Relaxed structures: Pm-3m LaMg(100) on I-4 ZnIn2Te4(100)

10 cells of LaMg(100) on 2 of ZnIn2Te4(100), with [03-1] along [010]; the film is strained by −1.2% and −1.8% in the plane and +2.2% along its normal. The learned potential PET-MAD placed the film on the substrate, for up to three pairs of terminations. DFT then relaxed up to 6 Å on each side of the interface, with the rest of the substrate held and the rest of the film rigid, and the same atoms of each slab alone.

The interface (32 In, 30 La, 30 Mg, 64 Te and 16 Zn atoms), relaxed in r2SCAN+rVV10:
172
Lattice="12.3058 0 0 0 12.3832 0 0 0 50.4" pbc="T T F"
Te 4.676 10.902 7.196
Te 10.829 10.902 7.196
Te 1.627 7.568 7.262
Te 7.78 7.568 7.262
In 0.036 9.179 8.767
In 6.189 9.179 8.767
Zn 2.68 6.663 9.355
Zn 8.833 6.663 9.355
In 3.502 11.873 9.41
In 9.655 11.873 9.41
Te 1.449 4.566 10.344
Te 7.602 4.566 10.344
Te 4.843 1.67 10.474
Te 10.996 1.67 10.474
Te 4.487 7.923 10.705
Te 10.64 7.923 10.705
Te 1.483 10.669 10.801
Te 7.636 10.669 10.801
Zn 0.001 0.03 12.138
Zn 6.154 0.03 12.138
In 3.058 3.113 12.133
In 9.211 3.113 12.133
In 6.142 6.186 12.137
In 12.295 6.186 12.137
Te 4.524 10.746 13.439
Te 10.677 10.746 13.439
Te 1.766 7.829 13.576
Te 7.919 7.829 13.576
Te 1.31 1.637 13.758
Te 7.463 1.637 13.758
Te 4.705 4.555 13.895
Te 10.859 4.555 13.895
In 3.077 0 15.205
In 9.229 0 15.205
Zn 3.077 6.192 15.205
Zn 9.229 6.192 15.205
In 0 9.287 15.205
In 6.153 9.287 15.205
Te 1.447 4.555 16.516
Te 7.6 4.555 16.516
Te 4.843 1.637 16.653
Te 10.996 1.637 16.653
Te 4.387 7.829 16.834
Te 10.54 7.829 16.834
Te 1.629 10.746 16.971
Te 7.782 10.746 16.971
Zn 0 0 18.282
Zn 6.153 0 18.282
In 3.077 3.096 18.282
In 9.229 3.096 18.282
In 0 6.192 18.282
In 6.153 6.192 18.282
Te 4.524 10.746 19.592
Te 10.677 10.746 19.592
Te 1.766 7.829 19.729
Te 7.919 7.829 19.729
Te 1.31 1.637 19.911
Te 7.463 1.637 19.911
Te 4.705 4.555 20.048
Te 10.859 4.555 20.048
In 3.077 0 21.358
In 9.229 0 21.358
Zn 3.077 6.192 21.358
Zn 9.229 6.192 21.358
In 0 9.287 21.358
In 6.153 9.287 21.358
Te 1.447 4.555 22.669
Te 7.6 4.555 22.669
Te 4.843 1.637 22.806
Te 10.996 1.637 22.806
Te 4.387 7.829 22.987
Te 10.54 7.829 22.987
Te 1.629 10.746 23.124
Te 7.782 10.746 23.124
Zn 0 0 24.435
Zn 6.153 0 24.435
In 3.077 3.096 24.435
In 9.229 3.096 24.435
In 0 6.192 24.435
In 6.153 6.192 24.435
Te 4.524 10.746 25.745
Te 10.677 10.746 25.745
Te 1.766 7.829 25.882
Te 7.919 7.829 25.882
Te 1.31 1.637 26.064
Te 7.463 1.637 26.064
Te 4.705 4.555 26.201
Te 10.859 4.555 26.201
Zn 9.024 6.047 27.413
Zn 3.376 6.399 27.428
In 12.171 9.139 27.399
In 6.697 9.974 27.486
In 3.027 12.316 27.485
In 9.232 11.319 28.328
In 8.671 2.08 28.645
Te 1.407 5.407 28.937
Te 4.274 1.901 28.968
Te 7.408 4.675 28.976
Te 4.971 7.955 28.981
Te 10.373 7.806 29.277
Te 1.58 10.374 29.275
Te 11.901 1.34 29.588
Zn 6.463 0.689 29.77
In 7.634 7.099 30.427
In 1.908 3.013 30.529
In 2.57 7.811 30.617
Zn 11.63 11.194 30.588
Te 6.994 10.543 31.074
La 9.16 0.557 31.355
La 11.965 5.909 31.463
Te 4.497 5.388 31.912
Te 2.743 0.057 32.145
Te 10.137 3.518 32.167
La 9.618 9.195 32.241
Te 6.43 1.878 32.313
La 5.57 8.205 32.738
La 7.435 4.748 32.788
La 0.062 1.466 32.868
La 1.19 9.867 32.93
La 3.583 2.854 33.393
La 5.314 11.595 33.551
La 2.26 6.775 33.752
Mg 11.569 7.636 34.744
Mg 10.795 11.478 34.87
Mg 9.752 2.902 34.995
Mg 0.805 4.119 35.028
Mg 2.354 0.151 35.135
Mg 5.025 5.458 35.148
Mg 8.493 6.974 35.074
Mg 6.372 1.987 35.19
Mg 7.679 10.153 35.202
Mg 3.605 9.294 35.332
La 2.323 6.604 37.049
La 12.245 1.586 37.092
La 3.579 2.927 37.071
La 6.034 7.958 37.137
La 1.001 10.215 37.082
La 8.607 0.469 37.174
La 7.352 4.269 37.247
La 10.953 5.403 37.215
La 4.94 11.718 37.206
La 9.858 9.114 37.323
Mg 2.389 0.459 39.194
Mg 6.08 1.698 39.194
Mg 9.772 2.936 39.194
Mg 1.158 4.175 39.194
Mg 4.85 5.413 39.194
Mg 8.542 6.651 39.194
Mg 12.233 7.889 39.194
Mg 3.619 9.128 39.194
Mg 7.311 10.366 39.194
Mg 11.003 11.604 39.194
La 8.541 0.457 41.226
La 12.233 1.696 41.226
La 3.618 2.934 41.226
La 7.31 4.172 41.226
La 11.002 5.411 41.226
La 2.388 6.649 41.226
La 6.08 7.887 41.226
La 9.771 9.126 41.226
La 1.157 10.364 41.226
La 4.849 11.602 41.226
Mg 2.392 0.455 43.255
Mg 6.083 1.693 43.255
Mg 9.775 2.932 43.255
Mg 1.161 4.17 43.255
Mg 4.853 5.408 43.255
Mg 8.544 6.647 43.255
Mg 12.236 7.885 43.255
Mg 3.622 9.123 43.255
Mg 7.314 10.362 43.255
Mg 11.006 11.6 43.255

The strained slab of Pm-3m LaMg(100) alone (30 La and 30 Mg atoms), relaxed in r2SCAN+rVV10:
60
Lattice="12.3058 0 0 0 12.3832 0 0 0 23.04" pbc="T T F"
La 8.584 0.515 6.6
La 12.239 1.76 6.596
La 3.664 3.001 6.591
La 7.337 4.237 6.589
La 11.033 5.47 6.594
La 2.403 6.704 6.588
La 6.131 7.952 6.583
La 9.803 9.192 6.598
La 1.188 10.418 6.593
La 4.879 11.668 6.595
Mg 2.412 0.527 8.482
Mg 6.114 1.754 8.49
Mg 9.791 3.006 8.49
Mg 1.198 4.232 8.488
Mg 4.874 5.483 8.488
Mg 8.57 6.703 8.49
Mg 12.262 7.954 8.488
Mg 3.661 9.179 8.479
Mg 7.332 10.422 8.489
Mg 11.048 11.659 8.49
La 8.576 0.519 10.456
La 12.262 1.76 10.459
La 3.654 2.991 10.46
La 7.331 4.234 10.463
La 11.04 5.474 10.457
La 2.415 6.718 10.461
La 6.111 7.951 10.464
La 9.799 9.187 10.457
La 1.198 10.425 10.458
La 4.872 11.666 10.456
Mg 2.418 0.521 12.458
Mg 6.11 1.759 12.458
Mg 9.802 2.997 12.458
Mg 1.188 4.236 12.458
Mg 4.88 5.474 12.458
Mg 8.572 6.712 12.458
Mg 12.263 7.951 12.458
Mg 3.649 9.189 12.458
Mg 7.341 10.427 12.458
Mg 11.033 11.666 12.458
La 8.571 0.519 14.489
La 12.262 1.757 14.489
La 3.648 2.995 14.489
La 7.34 4.234 14.489
La 11.032 5.472 14.489
La 2.418 6.71 14.489
La 6.109 7.948 14.489
La 9.801 9.187 14.489
La 1.187 10.425 14.489
La 4.879 11.664 14.489
Mg 2.421 0.516 16.519
Mg 6.113 1.754 16.519
Mg 9.805 2.993 16.519
Mg 1.191 4.231 16.519
Mg 4.883 5.47 16.519
Mg 8.574 6.708 16.519
Mg 12.266 7.946 16.519
Mg 3.652 9.184 16.519
Mg 7.344 10.423 16.519
Mg 11.035 11.661 16.519
